Relaxed crystal structures

YF3 (Pnma), relaxed in PBE:
{"group": "Pnma", "cell": {"a": 6.187, "b": 6.927, "c": 4.833}, "sites": [["Y", "4c", 0.1359, 0.25, 0.0369], ["F", "4c", 0.4623, 0.25, 0.864], ["F", "8d", 0.1599, 0.5644, 0.8457]]}

YZrF7 (P21/m), relaxed in PBE:
{"group": "P2_1/m", "cell": {"a": 6.087, "b": 5.849, "c": 8.33, "beta": 103.44}, "sites": [["Y", "2e", 0.1506, 0.25, 0.1884], ["Zr", "2e", 0.3186, 0.25, 0.7257], ["F", "2a", 0, 0, 0], ["F", "2e", 0.2698, 0.25, 0.477], ["F", "2e", 0.3632, 0.25, 0.9725], ["F", "4f", 0.0883, 0.5048, 0.7074], ["F", "4f", 0.4304, 0.5136, 0.2569]]}

YZrF7 (Imma), relaxed in PBE:
{"group": "Imma", "cell": {"a": 8.349, "b": 11.874, "c": 7.846}, "sites": [["Y", "4c", 0.25, 0.25, 0.25], ["Zr", "4a", 0, 0, 0], ["F", "4e", 0, 0.25, 0.3305], ["F", "8h", 0, 0.0545, 0.7658], ["F", "16j", 0.1714, 0.119, 0.0693]]}

YSbF8 (C2/c), relaxed in PBE:
{"group": "C2/c", "cell": {"a": 11.406, "b": 14.05, "c": 5.281, "beta": 119.44}, "sites": [["Y", "4e", 0, 0.086, 0.25], ["Sb", "4c", 0.75, 0.25, 0.5], ["F", "8f", 0.8874, 0.0297, 0.808], ["F", "8f", 0.8386, 0.1668, 0.3482], ["F", "8f", 0.8858, 0.2203, 0.8994], ["F", "8f", 0.8571, 0.3511, 0.4987]]}

YSbF8 (P42/mmc), relaxed in PBE:
{"group": "P4_2/mmc", "cell": {"a": 7.493, "c": 7.403}, "sites": [["Y", "2e", 0, 0, 0.25], ["Sb", "2c", 0, 0.5, 0], ["F", "4j", 0.164, 0, 0], ["F", "8o", 0, 0.3142, 0.1832], ["F", "4m", 0.2508, 0.5, 0]]}

YNbF8 (P42/mmc), relaxed in PBE:
{"group": "P4_2/mmc", "cell": {"a": 7.492, "c": 7.434}, "sites": [["Y", "2e", 0, 0, 0.25], ["Nb", "2c", 0, 0.5, 0], ["F", "4j", 0.1639, 0, 0], ["F", "8o", 0, 0.3117, 0.1792], ["F", "4m", 0.2501, 0.5, 0]]}

Y(AsF6)F2 (P2/m), relaxed in PBE:
{"group": "P2/m", "cell": {"a": 8.257, "b": 7.197, "c": 6.868, "beta": 91.18}, "sites": [["Y", "2m", 0.0628, 0, 0.2499], ["As", "1b", 0, 0.5, 0], ["As", "1g", 0.5, 0, 0.5], ["F", "2m", 0.1456, 0, 0.9387], ["F", "2k", 0, 0.1723, 0.5], ["F", "4o", 0.0878, 0.3239, 0.1547], ["F", "2n", 0.1715, 0.5, 0.8626], ["F", "2m", 0.3331, 0, 0.315], ["F", "4o", 0.3995, 0.1703, 0.6293]]}

YSbF8 (P2/m), relaxed in PBE:
{"group": "P2/m", "cell": {"a": 9.198, "b": 7.414, "c": 6.675, "beta": 91.75}, "sites": [["Y", "2m", 0.0721, 0, 0.2519], ["Sb", "1b", 0, 0.5, 0], ["Sb", "1g", 0.5, 0, 0.5], ["F", "2m", 0.1266, 0, 0.9251], ["F", "2k", 0, 0.1676, 0.5], ["F", "4o", 0.0996, 0.312, 0.1562], ["F", "2n", 0.1518, 0.5, 0.819], ["F", "2m", 0.3088, 0, 0.3451], ["F", "4o", 0.4279, 0.1802, 0.6709]]}
